Relaxed structures: Pnma LaRhO3(100) on Fm-3m Xe(110)

2 cells of LaRhO3(100) on 3 of Xe(110), with [010] along [1-1-2]; the film is strained by −3.9% and −4.9% in the plane and +5.9% along its normal. The learned potential PET-MAD placed the film on the substrate, for up to three pairs of terminations. DFT then relaxed up to 6 Å on each side of the interface, with the rest of the substrate held and the rest of the film rigid, and the same atoms of each slab alone.

The interface (32 La, 96 O, 32 Rh and 27 Xe atoms), relaxed in r2SCAN+rVV10:
187
Lattice="4.3282 6.1209 0 -8.6563 6.1209 0 0 0 57.6" pbc="T T F"
Xe -4.349 6.123 6.945
Xe -0.021 6.123 6.945
Xe 4.308 6.123 6.945
Xe -2.188 3.061 9.202
Xe 2.14 3.061 9.202
Xe -2.188 9.181 9.202
Xe -4.354 6.117 11.412
Xe -0.026 6.117 11.412
Xe 4.302 6.117 11.412
Xe -2.164 3.061 13.634
Xe 2.164 3.061 13.634
Xe -2.164 9.181 13.634
Xe 0 0 15.799
Xe -4.328 6.121 15.799
Xe 0 6.121 15.799
Xe -2.164 3.061 17.962
Xe 2.164 3.061 17.962
Xe -2.164 9.181 17.962
Xe -4.266 6.139 20.136
Xe 0.055 6.058 20.226
Xe -8.611 6.117 20.262
Xe -1.926 9.138 22.219
Xe 2.139 3.081 22.446
Xe -2.036 2.95 22.755
Xe -4.246 6.354 24.407
Xe -0.076 6.221 24.862
Xe -3.973 11.385 24.893
O -0.245 1.556 27.302
O 1.8 4.404 27.288
O -4.564 4.58 27.282
O -2.539 7.473 27.284
La 2.052 6.671 27.814
La -2.292 9.726 27.796
O -1.795 4.786 28.024
O -6.112 7.845 28.026
Rh -3.321 3.622 28.437
Rh -1.198 6.618 28.427
Rh -7.638 6.688 28.433
Rh -5.528 9.671 28.429
La 0.073 3.476 28.64
La -4.248 6.524 28.635
O 3.762 5.454 28.72
O -0.58 8.521 28.733
O -2.059 2.226 29.566
O -6.38 5.282 29.551
O 0.542 5.895 29.558
O -3.786 8.949 29.556
O 0.556 1.268 30.232
O 2.314 3.746 30.231
O -3.772 4.325 30.237
O -2.025 6.799 30.221
La 0.191 7.974 30.947
La -4.132 11.033 30.94
O -0.398 3.805 31.009
O -4.728 6.863 31
Rh -1.018 1.94 31.337
Rh -5.347 5 31.333
Rh 1.155 5.007 31.335
Rh -3.175 8.065 31.331
O 2.705 6.2 31.643
O -1.628 9.262 31.643
La -2.181 5.062 31.845
La -6.509 8.122 31.844
O -2.564 2.614 32.6
O -6.893 5.675 32.598
O 0.001 6.237 32.599
O -4.327 9.297 32.597
O 0 1.656 33.172
O 1.765 4.141 33.172
O -4.329 4.716 33.172
O -2.563 7.201 33.172
La 2.118 6.611 33.949
La -2.21 9.672 33.949
O -1.62 4.667 34.129
O -5.948 7.727 34.129
Rh -3.175 3.471 34.394
Rh -7.503 6.531 34.394
Rh -1.011 6.53 34.394
Rh -5.339 9.591 34.394
O -0.4 8.394 34.658
O -4.728 11.455 34.658
La 0.191 3.387 34.834
La -4.138 6.448 34.834
O -2.017 2.224 35.613
O -6.345 5.285 35.613
O 0.549 5.853 35.615
O -3.779 8.914 35.615
O 0.547 1.262 36.203
O 2.307 3.755 36.201
O -3.781 4.322 36.203
O -2.022 6.816 36.201
La 0.193 7.977 36.981
La -4.136 11.037 36.981
O -0.397 3.802 37.156
O -4.726 6.862 37.156
Rh -1.008 1.939 37.423
Rh -5.336 4.999 37.423
Rh 1.155 5 37.422
Rh -3.173 8.061 37.422
O 2.71 6.197 37.688
O -1.618 9.257 37.688
La -2.207 5.08 37.866
La -6.535 8.141 37.866
O -2.569 2.616 38.643
O -6.897 5.676 38.643
O -0.001 6.248 38.645
O -4.329 9.308 38.645
O 0 1.656 39.232
O 1.765 4.141 39.231
O -4.329 4.716 39.232
O -2.563 7.201 39.231
La 2.118 6.611 40.009
La -2.21 9.672 40.009
O -1.62 4.667 40.189
O -5.948 7.727 40.189
Rh -3.175 3.471 40.453
Rh -7.503 6.531 40.453
Rh -1.011 6.53 40.454
Rh -5.339 9.591 40.454
O -0.4 8.394 40.718
O -4.728 11.455 40.718
La 0.191 3.387 40.894
La -4.138 6.448 40.894
O -2.017 2.224 41.672
O -6.345 5.285 41.672
O 0.549 5.853 41.675
O -3.779 8.914 41.675
O 0.547 1.262 42.263
O 2.307 3.755 42.26
O -3.781 4.322 42.263
O -2.022 6.816 42.26
La 0.193 7.977 43.041
La -4.136 11.037 43.041
O -0.397 3.802 43.215
O -4.726 6.862 43.215
Rh -1.008 1.939 43.483
Rh -5.336 4.999 43.483
Rh 1.155 5 43.482
Rh -3.173 8.061 43.482
O 2.71 6.197 43.748
O -1.618 9.257 43.748
La -2.207 5.08 43.926
La -6.535 8.141 43.926
O -2.569 2.616 44.702
O -6.897 5.676 44.702
O -0.001 6.248 44.705
O -4.329 9.308 44.705
O -0.004 1.644 45.291
O 1.77 4.148 45.291
O -4.332 4.705 45.291
O -2.558 7.209 45.291
La 2.161 6.585 46.042
La -2.167 9.645 46.042
O -1.618 4.666 46.224
O -5.946 7.726 46.224
Rh -3.167 3.462 46.555
Rh -7.495 6.523 46.555
Rh -1.001 6.526 46.555
Rh -5.329 9.586 46.555
O -0.383 8.383 46.912
O -4.711 11.444 46.912
La 0.221 3.363 46.963
La -4.107 6.424 46.963
O -1.975 2.224 47.635
O -6.303 5.284 47.635
O 0.565 5.809 47.633
O -3.763 8.869 47.633
O 0.562 1.26 48.352
O 2.316 3.745 48.351
O -3.766 4.321 48.352
O -2.012 6.805 48.351
O -0.445 3.834 49.244
O -4.773 6.895 49.244
La 0.148 8.005 49.281
La -4.18 11.066 49.281
Rh -1.165 1.966 49.474
Rh -5.493 5.026 49.474
Rh 1.076 5.138 49.473
Rh -3.252 8.198 49.473
O 2.579 6.289 49.864
O -1.749 9.35 49.864
La -2.209 5.079 50.076
La -6.537 8.139 50.076
O -2.477 2.832 50.629
O -6.805 5.892 50.629
O -0.174 6.084 50.628
O -4.502 9.145 50.628

The strained slab of Pnma LaRhO3(100) alone (32 La, 96 O and 32 Rh atoms), relaxed in r2SCAN+rVV10:
160
Lattice="4.3282 6.1209 0 -8.6563 6.1209 0 0 0 38.4" pbc="T T F"
O -0.266 1.543 7.546
O 1.773 4.425 7.546
O -4.594 4.603 7.546
O -2.555 7.485 7.546
La 2.018 6.681 8.054
La -2.31 9.741 8.054
O -1.817 4.802 8.3
O -6.146 7.862 8.3
Rh -3.348 3.639 8.697
Rh -1.229 6.632 8.696
Rh -7.676 6.699 8.697
Rh -5.558 9.693 8.696
La 0.048 3.483 8.89
La -4.28 6.544 8.89
O 3.721 5.476 8.989
O -0.607 8.537 8.989
O -2.08 2.233 9.813
O -6.409 5.293 9.813
O 0.518 5.906 9.813
O -3.81 8.967 9.813
O 0.531 1.28 10.498
O 2.286 3.761 10.496
O -3.797 4.341 10.498
O -2.042 6.821 10.496
La 0.169 7.988 11.205
La -4.159 11.048 11.205
O -0.426 3.819 11.258
O -4.755 6.88 11.258
Rh -1.045 1.955 11.594
Rh -5.373 5.016 11.594
Rh 1.126 5.022 11.594
Rh -3.202 8.083 11.594
O 2.676 6.216 11.906
O -1.652 9.277 11.906
La -2.207 5.077 12.108
La -6.535 8.138 12.108
O -2.593 2.632 12.859
O -6.921 5.693 12.859
O -0.029 6.255 12.86
O -4.357 9.315 12.86
O -0.032 1.675 13.434
O 1.734 4.16 13.434
O -4.36 4.735 13.434
O -2.594 7.221 13.434
La 2.087 6.63 14.211
La -2.241 9.691 14.211
O -1.651 4.686 14.391
O -5.979 7.746 14.391
Rh -3.206 3.49 14.656
Rh -1.042 6.549 14.656
Rh -7.534 6.55 14.656
Rh -5.37 9.61 14.656
O -0.431 8.413 14.921
O -4.759 11.474 14.921
La 0.16 3.406 15.096
La -4.169 6.467 15.096
O -2.048 2.243 15.875
O -6.376 5.304 15.875
O 0.518 5.872 15.877
O -3.81 8.933 15.877
O 0.516 1.281 16.465
O 2.276 3.774 16.462
O -3.812 4.341 16.465
O -2.053 6.835 16.462
La 0.162 7.996 17.243
La -4.167 11.056 17.243
O -0.428 3.821 17.418
O -4.756 6.882 17.418
Rh -1.039 1.958 17.685
Rh -5.367 5.018 17.685
Rh 1.124 5.019 17.684
Rh -3.204 8.08 17.684
O 2.679 6.216 17.95
O -1.649 9.276 17.95
La -2.238 5.099 18.128
La -6.566 8.16 18.128
O -2.6 2.635 18.904
O -6.928 5.696 18.904
O -0.032 6.267 18.907
O -4.36 9.327 18.907
O -0.032 1.675 19.494
O 1.734 4.16 19.493
O -4.36 4.735 19.494
O -2.594 7.221 19.493
La 2.087 6.63 20.27
La -2.241 9.691 20.27
O -1.651 4.686 20.451
O -5.979 7.746 20.451
Rh -3.206 3.49 20.715
Rh -1.042 6.549 20.716
Rh -7.534 6.55 20.715
Rh -5.37 9.61 20.716
O -0.431 8.413 20.98
O -4.759 11.474 20.98
La 0.16 3.406 21.156
La -4.169 6.467 21.156
O -2.048 2.243 21.934
O -6.376 5.304 21.934
O 0.518 5.872 21.936
O -3.81 8.933 21.936
O 0.516 1.281 22.525
O 2.276 3.774 22.522
O -3.812 4.341 22.525
O -2.053 6.835 22.522
La 0.162 7.996 23.302
La -4.167 11.056 23.302
O -0.428 3.821 23.477
O -4.756 6.882 23.477
Rh -1.039 1.958 23.745
Rh -5.367 5.018 23.745
Rh 1.124 5.019 23.744
Rh -3.204 8.08 23.744
O 2.679 6.216 24.01
O -1.649 9.276 24.01
La -2.238 5.099 24.188
La -6.566 8.16 24.188
O -2.6 2.635 24.964
O -6.928 5.696 24.964
O -0.032 6.267 24.967
O -4.36 9.327 24.967
O -0.035 1.663 25.553
O 1.739 4.167 25.553
O -4.363 4.724 25.553
O -2.589 7.228 25.553
La 2.13 6.604 26.304
La -2.198 9.664 26.304
O -1.649 4.685 26.486
O -5.977 7.745 26.486
Rh -3.198 3.481 26.817
Rh -7.526 6.542 26.817
Rh -1.032 6.545 26.817
Rh -5.36 9.605 26.817
La 0.19 3.382 27.224
La -4.138 6.443 27.224
O -0.414 8.403 27.174
O -4.742 11.463 27.174
O -2.006 2.243 27.897
O -6.334 5.303 27.897
O 0.534 5.828 27.895
O -3.794 8.889 27.895
O 0.531 1.279 28.614
O 2.285 3.764 28.613
O -3.797 4.34 28.614
O -2.043 6.824 28.613
O -0.476 3.853 29.506
O -4.804 6.914 29.506
La 0.118 8.024 29.542
La -4.211 11.085 29.542
Rh -1.196 1.985 29.736
Rh -5.524 5.045 29.736
Rh 1.045 5.157 29.735
Rh -3.283 8.217 29.735
O 2.548 6.308 30.126
O -1.78 9.369 30.126
La -2.24 5.098 30.338
La -6.568 8.159 30.338
O -2.508 2.851 30.891
O -6.836 5.911 30.891
O -0.205 6.104 30.89
O -4.533 9.164 30.89

The interface (32 La, 96 O, 32 Rh and 27 Xe atoms), relaxed in r2SCAN+rVV10:
187
Lattice="4.3282 6.1209 0 -8.6563 6.1209 0 0 0 57.6" pbc="T T F"
Xe -4.349 6.123 6.877
Xe -0.021 6.123 6.877
Xe 4.308 6.123 6.877
Xe -2.188 3.061 9.134
Xe 2.14 3.061 9.134
Xe -2.188 9.181 9.134
Xe -4.354 6.117 11.344
Xe -0.026 6.117 11.344
Xe 4.302 6.117 11.344
Xe -2.164 3.061 13.566
Xe 2.164 3.061 13.566
Xe -2.164 9.181 13.566
Xe 0 0 15.73
Xe -4.328 6.121 15.73
Xe 0 6.121 15.73
Xe -2.164 3.061 17.894
Xe 2.164 3.061 17.894
Xe -2.164 9.181 17.894
Xe -4.324 6.102 20.117
Xe -8.612 6.113 20.218
Xe -0.001 6.096 20.229
Xe -2.218 3.066 22.285
Xe -6.41 9.118 22.269
Xe -2.175 9.235 22.52
Xe -4.407 6.082 24.47
Xe -0.266 0.521 24.761
Xe 0.208 5.297 24.959
O -2.544 2.566 27.169
O -6.845 5.612 27.183
O -6.297 9.435 27.248
O -1.996 6.403 27.267
La -4.321 10.497 27.844
O -0.181 3.141 27.947
La -0.012 7.469 27.864
O -4.499 6.193 27.983
Rh 1.17 4.394 28.422
Rh -3.174 7.455 28.45
Rh -1.272 1.717 28.489
Rh -5.598 4.783 28.513
O 2.607 5.827 28.488
O -1.754 8.91 28.484
La -2.302 4.503 28.583
La -6.643 7.567 28.586
O -0.115 5.691 29.507
O -4.454 8.755 29.522
O 1.487 8.097 29.701
O -2.856 11.155 29.703
O -0.04 1.175 30.141
O 1.693 3.684 30.21
O -4.361 4.226 30.152
O -2.623 6.755 30.235
La 2.062 6.08 30.937
La -2.269 9.145 30.949
O -1.703 4.149 30.951
O -6.037 7.209 30.952
Rh -1.069 6.003 31.332
Rh -5.407 9.065 31.331
Rh -3.249 2.971 31.381
Rh -7.587 6.034 31.377
O -0.471 7.879 31.659
O -4.805 10.938 31.663
La 0.091 2.879 31.818
La -4.239 5.941 31.818
O -2.085 1.7 32.592
O -6.417 4.767 32.593
O 0.478 5.338 32.59
O -3.858 8.4 32.59
O 0.476 0.752 33.175
O 2.231 3.245 33.174
O -3.852 3.813 33.175
O -2.097 6.306 33.174
La 0.114 7.462 33.952
La -4.214 10.522 33.952
O -0.473 3.29 34.132
O -4.802 6.35 34.132
Rh -1.083 1.424 34.397
Rh -5.411 4.485 34.397
Rh 1.081 4.485 34.397
Rh -3.247 7.545 34.397
O 2.634 5.682 34.661
O -1.694 8.743 34.661
La -2.283 4.57 34.837
La -6.611 7.631 34.837
O -2.644 2.101 35.615
O -6.972 5.162 35.615
O -0.078 5.73 35.617
O -4.406 8.791 35.617
O -0.078 1.137 36.206
O 1.687 3.627 36.203
O -4.406 4.198 36.206
O -2.641 6.688 36.203
La 2.043 6.102 36.983
La -2.285 9.162 36.983
O -1.696 4.154 37.158
O -6.024 7.215 37.158
Rh -3.249 2.957 37.426
Rh -7.577 6.017 37.426
Rh -1.084 6.017 37.425
Rh -5.412 9.078 37.425
O -0.474 7.882 37.691
O -4.802 10.942 37.691
La 0.112 2.874 37.869
La -4.216 5.934 37.869
O -2.091 1.712 38.645
O -6.419 4.772 38.645
O 0.477 5.343 38.648
O -3.851 8.404 38.648
O 0.476 0.752 39.234
O 2.231 3.245 39.234
O -3.852 3.813 39.234
O -2.097 6.306 39.234
La 0.114 7.462 40.011
La -4.214 10.522 40.011
O -0.473 3.29 40.192
O -4.802 6.35 40.192
Rh -1.083 1.424 40.456
Rh -5.411 4.485 40.456
Rh 1.081 4.485 40.457
Rh -3.247 7.545 40.457
O 2.634 5.682 40.721
O -1.694 8.743 40.721
La -2.283 4.57 40.897
La -6.611 7.631 40.897
O -2.644 2.101 41.675
O -6.972 5.162 41.675
O -0.078 5.73 41.677
O -4.406 8.791 41.677
O -0.078 1.137 42.265
O 1.687 3.627 42.263
O -4.406 4.198 42.265
O -2.641 6.688 42.263
La 2.043 6.102 43.043
La -2.285 9.162 43.043
O -1.696 4.154 43.218
O -6.024 7.215 43.218
Rh -3.249 2.957 43.486
Rh -7.577 6.017 43.486
Rh -1.084 6.017 43.485
Rh -5.412 9.078 43.485
O -0.474 7.882 43.751
O -4.802 10.942 43.751
La 0.112 2.874 43.929
La -4.216 5.934 43.929
O -2.091 1.712 44.705
O -6.419 4.772 44.705
O 0.477 5.343 44.708
O -3.851 8.404 44.708
O 0.475 0.747 45.304
O 2.246 3.249 45.3
O -3.853 3.807 45.304
O -2.083 6.309 45.3
La 0.096 7.485 46.073
La -4.232 10.546 46.073
O -0.471 3.289 46.214
O -4.799 6.35 46.214
Rh -1.107 1.425 46.514
Rh -5.435 4.485 46.514
Rh 1.091 4.495 46.561
Rh -3.237 7.556 46.561
La -2.268 4.576 46.952
O 2.632 5.701 46.957
La -6.596 7.637 46.952
O -1.696 8.761 46.957
O -0.15 5.689 47.648
O -4.478 8.75 47.648
O -2.67 2.048 47.745
O -6.998 5.109 47.745
O -0.026 1.381 48.185
O -4.355 4.442 48.185
O 1.679 3.705 48.385
O -2.649 6.765 48.385
La 2.021 6.13 49.343
La -2.307 9.19 49.343
Rh -3.638 3.036 49.384
O -1.936 4.164 49.425
Rh -7.966 6.096 49.384
O -6.264 7.225 49.425
Rh -1.021 5.96 49.476
Rh -5.349 9.021 49.476
O -0.269 7.653 49.925
O -4.598 10.713 49.925
La 0.041 2.993 50.033
La -4.288 6.054 50.033
O -0.55 0.895 50.691
O -4.878 3.955 50.691
O 0.363 5.189 50.668
O -3.965 8.25 50.668

The strained slab of Pnma LaRhO3(100) alone (32 La, 96 O and 32 Rh atoms), relaxed in r2SCAN+rVV10:
160
Lattice="4.3282 6.1209 0 -8.6563 6.1209 0 0 0 38.4" pbc="T T F"
O -2.537 2.537 7.443
O -6.865 5.596 7.443
O -1.971 6.369 7.517
O -6.3 9.429 7.518
La 0.005 7.424 8.124
La -4.324 10.487 8.126
O -0.165 3.11 8.218
O -4.494 6.171 8.218
Rh 1.171 4.364 8.7
Rh -3.156 7.425 8.7
Rh -1.264 1.699 8.759
La -2.302 4.481 8.838
Rh -5.592 4.758 8.759
O 2.597 5.814 8.754
La -6.629 7.541 8.838
O -1.729 8.873 8.755
O -0.111 5.664 9.777
O -4.438 8.725 9.777
O 1.49 8.069 9.966
O -2.838 11.129 9.966
O -0.025 1.149 10.403
O -4.353 4.21 10.403
O 1.713 3.668 10.489
O -2.616 6.728 10.489
O -1.696 4.124 11.209
La 2.073 6.058 11.207
O -6.024 7.185 11.209
La -2.255 9.118 11.207
Rh -3.244 2.95 11.639
Rh -7.572 6.01 11.639
Rh -1.063 5.977 11.593
Rh -5.391 9.038 11.593
O -0.461 7.852 11.923
O -4.79 10.913 11.923
La 0.101 2.856 12.079
La -4.228 5.917 12.079
O -2.076 1.681 12.853
O -6.404 4.741 12.853
O 0.485 5.312 12.852
O -3.843 8.373 12.852
O 0.488 0.726 13.436
O 2.243 3.219 13.435
O -3.84 3.786 13.436
O -2.086 6.279 13.435
La 0.126 7.436 14.213
La -4.202 10.496 14.213
O -0.462 3.264 14.393
O -4.79 6.324 14.393
Rh -1.071 1.398 14.658
Rh -5.399 4.459 14.658
Rh 1.092 4.459 14.658
Rh -3.236 7.519 14.658
O 2.646 5.656 14.922
O -1.682 8.716 14.922
La -2.271 4.544 15.098
La -6.599 7.604 15.098
O -2.632 2.075 15.877
O -6.96 5.136 15.877
O -0.066 5.704 15.878
O -4.394 8.764 15.878
O -0.066 1.111 16.467
O 1.698 3.601 16.464
O -4.394 4.171 16.467
O -2.63 6.662 16.464
La 2.055 6.075 17.245
La -2.273 9.136 17.245
O -1.684 4.128 17.42
O -6.013 7.188 17.42
Rh -3.238 2.931 17.687
Rh -7.566 5.991 17.687
Rh -1.072 5.991 17.686
Rh -5.4 9.051 17.686
O -0.462 7.856 17.952
O -4.79 10.916 17.952
La 0.124 2.848 18.13
La -4.204 5.908 18.13
O -2.079 1.685 18.907
O -6.407 4.746 18.907
O 0.489 5.317 18.909
O -3.839 8.377 18.909
O 0.488 0.726 19.496
O 2.243 3.219 19.495
O -3.84 3.786 19.496
O -2.086 6.279 19.495
La 0.126 7.436 20.272
La -4.202 10.496 20.272
O -0.462 3.264 20.453
O -4.79 6.324 20.453
Rh -1.071 1.398 20.717
Rh -5.399 4.459 20.717
Rh 1.092 4.459 20.718
Rh -3.236 7.519 20.718
O 2.646 5.656 20.982
O -1.682 8.716 20.982
La -2.271 4.544 21.158
La -6.599 7.604 21.158
O -2.632 2.075 21.936
O -6.96 5.136 21.936
O -0.066 5.704 21.938
O -4.394 8.764 21.938
O -0.066 1.111 22.527
O 1.698 3.601 22.524
O -4.394 4.171 22.527
O -2.63 6.662 22.524
La 2.055 6.075 23.304
La -2.273 9.136 23.304
O -1.684 4.128 23.479
O -6.013 7.188 23.479
Rh -3.238 2.931 23.747
Rh -7.566 5.991 23.747
Rh -1.072 5.991 23.746
Rh -5.4 9.051 23.746
O -0.462 7.856 24.012
O -4.79 10.916 24.012
La 0.124 2.848 24.19
La -4.204 5.908 24.19
O -2.079 1.685 24.966
O -6.407 4.746 24.966
O 0.489 5.317 24.969
O -3.839 8.377 24.969
O 0.487 0.72 25.565
O 2.257 3.223 25.561
O -3.841 3.781 25.565
O -2.071 6.283 25.561
La 0.107 7.459 26.334
La -4.221 10.52 26.334
O -0.459 3.263 26.475
O -4.787 6.324 26.475
Rh -1.096 1.399 26.776
Rh -5.424 4.459 26.776
Rh 1.103 4.469 26.822
Rh -3.225 7.53 26.822
La -2.256 4.55 27.213
O 2.644 5.675 27.218
La -6.584 7.611 27.213
O -1.684 8.735 27.218
O -0.139 5.663 27.909
O -4.467 8.723 27.909
O -2.658 2.022 28.006
O -6.986 5.082 28.006
O -0.015 1.355 28.446
O -4.343 4.416 28.446
O 1.691 3.678 28.646
O -2.637 6.739 28.646
Rh -3.626 3.01 29.645
Rh -7.954 6.07 29.645
La 2.032 6.104 29.604
La -2.296 9.164 29.604
O -1.924 4.138 29.686
Rh -1.009 5.934 29.737
O -6.252 7.199 29.686
Rh -5.338 8.995 29.737
O -0.258 7.627 30.186
O -4.586 10.687 30.186
La 0.052 2.967 30.294
La -4.276 6.027 30.294
O 0.375 5.163 30.929
O -3.954 8.223 30.929
O -0.538 0.869 30.952
O -4.866 3.929 30.952
